Relaxed crystal structures

SrZnSb3 (P4/nmm), relaxed in r2SCAN:
{"group": "P4/nmm", "origin": 2, "cell": {"a": 4.424, "c": 15.265}, "sites": [["Sr", "2c", 0.25, 0.25, 0.1952], ["Zn", "2a", 0.75, 0.25, 0], ["Sb", "2c", 0.25, 0.25, 0.4086], ["Sb", "2c", 0.25, 0.25, 0.6077], ["Sb", "2c", 0.25, 0.25, 0.8931]]}

SrZnSb3 (C2/m), relaxed in r2SCAN:
{"group": "C2/m", "cell": {"a": 29.998, "b": 4.386, "c": 4.463, "beta": 96.11}, "sites": [["Sr", "4i", 0.1465, 0, 0.6721], ["Zn", "4i", 0.2498, 0, 0.2513], ["Sb", "4i", 0.0589, 0, 0.0957], ["Sb", "4i", 0.5498, 0, 0.5073], ["Sb", "4i", 0.6948, 0, 0.2082]]}

SrZnSb3 (P21/m), relaxed in r2SCAN:
{"group": "P2_1/m", "cell": {"a": 4.471, "b": 4.395, "c": 117.222, "beta": 91.2}, "sites": [["Sb", "2e", 0.2161, 0.75, 0.001], ["Sb", "2e", 0.2452, 0.75, 0.0259], ["Sb", "2e", 0.677, 0.25, 0.0279], ["Sb", "2e", 0.7084, 0.25, 0.0528], ["Sb", "2e", 0.1397, 0.75, 0.0551], ["Sb", "2e", 0.1535, 0.75, 0.0803], ["Sb", "2e", 0.5884, 0.25, 0.0815], ["Sb", "2e", 0.6578, 0.25, 0.1063], ["Sb", "2e", 0.0789, 0.75, 0.1087], ["Sr", "2e", 0.5785, 0.75, 0.1307], ["Sb", "2e", 0.0835, 0.25, 0.1425], ["Zn", "2e", 0.0895, 0.75, 0.1567], ["Zn", "2e", 0.5912, 0.25, 0.1567], ["Sb", "2e", 0.5965, 0.75, 0.1706], ["Sr", "2e", 0.1031, 0.25, 0.1831], ["Sb", "2e", 0.0569, 0.75, 0.2059], ["Sb", "2e", 0.6241, 0.25, 0.2053], ["Sr", "2e", 0.5782, 0.75, 0.2284], ["Sb", "2e", 0.0848, 0.25, 0.2406], ["Zn", "2e", 0.0921, 0.75, 0.2547], ["Zn", "2e", 0.5921, 0.25, 0.2546], ["Sb", "2e", 0.6, 0.75, 0.2687], ["Sr", "2e", 0.107, 0.25, 0.2811], ["Sb", "2e", 0.1782, 0.75, 0.304], ["Sb", "2e", 0.6102, 0.25, 0.3034], ["Sr", "2e", 0.6814, 0.75, 0.3264], ["Sb", "2e", 0.1882, 0.25, 0.3387], ["Zn", "2e", 0.196, 0.75, 0.3528], ["Zn", "2e", 0.6962, 0.25, 0.3528], ["Sb", "2e", 0.7033, 0.75, 0.3668], ["Sr", "2e", 0.2098, 0.25, 0.3792], ["Sb", "2e", 0.1633, 0.75, 0.4022], ["Sb", "2e", 0.7309, 0.25, 0.4016], ["Sr", "2e", 0.6844, 0.75, 0.4246], ["Sb", "2e", 0.1909, 0.25, 0.4369], ["Zn", "2e", 0.1981, 0.75, 0.4509], ["Zn", "2e", 0.6982, 0.25, 0.4509], ["Sb", "2e", 0.706, 0.75, 0.465], ["Sr", "2e", 0.2129, 0.25, 0.4773], ["Sb", "2e", 0.284, 0.75, 0.5003]]}

SrZnSb3 (Pbcm), relaxed in r2SCAN:
{"group": "Pbcm", "cell": {"a": 13.684, "b": 6.334, "c": 6.565}, "sites": [["Sr", "4d", 0.3117, 0.0041, 0.25], ["Zn", "4c", 0.899, 0.25, 0], ["Sb", "4d", 0.0627, 0.1706, 0.25], ["Sb", "4d", 0.2082, 0.4981, 0.25], ["Sb", "4c", 0.5026, 0.25, 0]]}

SrZnSb3 (C2/m), relaxed in r2SCAN:
{"group": "C2/m", "cell": {"a": 12.698, "b": 4.727, "c": 9.98, "beta": 90.4}, "sites": [["Sr", "4i", 0.6546, 0, 0.7424], ["Zn", "4i", 0.3234, 0, 0.6221], ["Sb", "4i", 0.9661, 0, 0.8634], ["Sb", "4i", 0.3394, 0, 0.8984], ["Sb", "4i", 0.8767, 0, 0.5105]]}

SrZnSb3 (P21/m), relaxed in r2SCAN:
{"group": "P2_1/m", "cell": {"a": 4.441, "b": 4.344, "c": 16.238, "beta": 82.83}, "sites": [["Sb", "2e", 0.2884, 0.75, -0.0061], ["Sr", "2e", 0.1457, 0.25, 0.1753], ["Sb", "2e", 0.6065, 0.75, 0.2628], ["Zn", "2e", 0.5662, 0.25, 0.3539], ["Sb", "2e", 0.0253, 0.25, 0.4434]]}

SrZnSb3 (P21/m), no spin, relaxed in r2SCAN:
{"group": "P2_1/m", "cell": {"a": 4.429, "b": 4.348, "c": 16.308, "beta": 81.56}, "sites": [["Sr", "2e", 0.1792, 0.25, 0.1747], ["Zn", "2e", 0.5799, 0.25, 0.3538], ["Sb", "2e", 0.0314, 0.25, 0.4436], ["Sb", "2e", 0.3694, 0.25, 0.737], ["Sb", "2e", 0.7813, 0.25, 0.0055]]}

SrZnSb3 (C2/m), relaxed in r2SCAN:
{"group": "C2/m", "cell": {"a": 21.025, "b": 4.552, "c": 13.362, "beta": 114.33}, "sites": [["Sr", "4i", 0.1042, 0, 0.1336], ["Sr", "4i", 0.1099, 0, 0.8253], ["Zn", "4i", 0.1182, 0, 0.5871], ["Zn", "4i", 0.4632, 0, 0.7101], ["Sb", "4i", 0.1003, 0, 0.3799], ["Sb", "4i", 0.2415, 0, 0.4039], ["Sb", "4i", 0.2519, 0, 0.0733], ["Sb", "4i", 0.2546, 0, 0.7353], ["Sb", "4i", 0.445, 0, 0.3918], ["Sb", "4i", 0.4612, 0, 0.0673]]}

SrZnSb3 (C2/m), relaxed in r2SCAN+rVV10:
{"group": "C2/m", "cell": {"a": 20.83, "b": 4.531, "c": 13.288, "beta": 114.49}, "sites": [["Sr", "4i", 0.1042, 0, 0.1347], ["Sr", "4i", 0.1093, 0, 0.8247], ["Zn", "4i", 0.1185, 0, 0.5877], ["Zn", "4i", 0.4632, 0, 0.711], ["Sb", "4i", 0.1005, 0, 0.3805], ["Sb", "4i", 0.2429, 0, 0.4046], ["Sb", "4i", 0.2524, 0, 0.0743], ["Sb", "4i", 0.2553, 0, 0.7376], ["Sb", "4i", 0.4448, 0, 0.3912], ["Sb", "4i", 0.4603, 0, 0.0663]]}
